Relaxed surfaces of Sb2ZnGe (Pmma)

Miller indices refer to the conventional cell with roughly a = 4.3 Å, b = 4.3 Å, c = 12.3 Å. A slab's termination, or an adsorbate's site, needn't be the most stable one. Unless it was free, the lattice is the bulk crystal's, which may come from another functional.

A (001) slab (4 Ge, 8 Sb and 4 Zn atoms), relaxed in r2SCAN+rVV10 with the first 6 atoms held:
16
Lattice="6.097 0 0 -0.0011 6.097 0 0 0 26.3554" pbc="T T F"
Ge 2.286 2.286 11.48
Ge 5.334 5.335 11.48
Sb 3.811 0.762 13.07
Sb 0.761 3.811 13.07
Zn 5.334 2.286 14.513
Zn 2.285 5.335 14.513
Zn 0.761 3.811 8.329
Sb 5.096 2.048 8.527
Sb 2.524 5.574 8.527
Ge 0.762 0.762 10.166
Ge 3.81 3.811 10.166
Sb 0.762 0.762 15.982
Sb 3.81 3.811 15.982
Sb 2.033 2.539 17.854
Sb 5.587 5.082 17.854
Zn 3.811 0.762 17.95

A (001) slab (2 Ge, 4 Sb and 2 Zn atoms), relaxed in r2SCAN+rVV10 with the first 4 atoms held:
8
Lattice="4.3116 0 0 0 4.3109 0 0 0 24.9216" pbc="T T F"
Ge 0 3.233 10.173
Ge 0 1.078 11.48
Sb 2.156 1.078 13.07
Zn 2.156 3.233 14.513
Zn 2.156 1.078 7.213
Sb 2.156 3.233 8.541
Sb 0 3.233 16.008
Sb 0 1.078 17.821

A (011) slab (6 Ge, 12 Sb and 6 Zn atoms), relaxed in r2SCAN+rVV10:
24
Lattice="4.3109 0 0 0 12.8221 0 0 0 26.0221" pbc="T T F"
Ge 1.078 7.6 7.537
Sb 3.233 2.289 8.115
Sb 3.233 9.357 8.337
Zn 1.078 11.094 8.371
Sb 1.078 0.764 9.224
Sb 1.078 5.902 9.66
Zn 3.233 4.312 9.891
Ge 3.233 9.097 10.976
Ge 1.078 7.853 11.438
Zn 1.078 0.101 11.774
Sb 3.233 11.506 12.066
Sb 3.233 3.723 12.547
Sb 1.078 2.076 13.475
Sb 1.078 7.115 13.956
Zn 3.233 5.699 14.248
Ge 3.233 10.768 14.584
Ge 1.078 9.525 15.046
Zn 1.078 1.487 16.131
Sb 3.233 12.72 16.363
Sb 3.233 5.035 16.798
Zn 3.233 7.527 17.652
Sb 1.078 9.264 17.685
Sb 1.078 3.51 17.907
Ge 3.233 11.021 18.485

A (101) slab (6 Ge, 12 Sb and 6 Zn atoms), relaxed in r2SCAN+rVV10:
24
Lattice="4.3116 0 0 0 12.8218 0 0 0 26.0109" pbc="T T F"
Sb 0 9.818 7.51
Zn 2.156 8.353 7.859
Ge 0 4.417 8.296
Sb 2.156 5.89 8.773
Sb 2.156 1.053 8.878
Ge 0 2.389 9.747
Sb 0 10.458 10.2
Zn 2.156 11.958 10.65
Zn 2.156 6.595 11.319
Sb 0 8.036 11.674
Ge 0 3.004 12.18
Sb 2.156 4.458 12.793
Sb 2.156 12.489 13.218
Ge 0 1.122 13.83
Sb 0 8.911 14.337
Zn 2.156 10.352 14.692
Zn 2.156 4.989 15.361
Sb 0 6.489 15.811
Ge 0 1.736 16.263
Sb 2.156 3.073 17.133
Sb 2.156 11.058 17.238
Ge 0 12.53 17.714
Zn 2.156 8.595 18.152
Sb 0 7.129 18.501

A (103) slab (8 Ge, 16 Sb and 8 Zn atoms), relaxed in r2SCAN+rVV10 with the first 12 atoms held:
32
Lattice="4.3116 0 0 0 17.6937 0 0 0 25.9184" pbc="T T F"
Zn 2.156 5.907 11
Ge 0 12.02 11.23
Ge 0 9.552 11.746
Zn 2.156 15.665 11.976
Sb 2.156 13.105 12.393
Sb 0 1.778 12.894
Sb 0 16.644 13.024
Sb 2.156 5.316 13.526
Zn 2.156 2.756 13.942
Ge 0 8.869 14.172
Ge 0 6.402 14.688
Zn 2.156 12.514 14.918
Sb 0 6.205 7.247
Zn 2.156 7.512 7.889
Ge 0 14.732 7.931
Sb 2.156 10.548 8.221
Ge 0 12.179 8.791
Sb 2.156 15.757 9.334
Zn 2.156 0.674 9.521
Sb 0 5.028 9.815
Sb 0 2.085 10.024
Sb 2.156 8.624 10.487
Sb 2.156 9.797 15.432
Sb 0 16.336 15.895
Sb 0 13.393 16.103
Zn 2.156 0.054 16.397
Sb 2.156 2.664 16.585
Ge 0 6.243 17.127
Sb 2.156 7.873 17.698
Ge 0 3.69 17.988
Zn 2.156 10.91 18.03
Sb 0 12.217 18.671
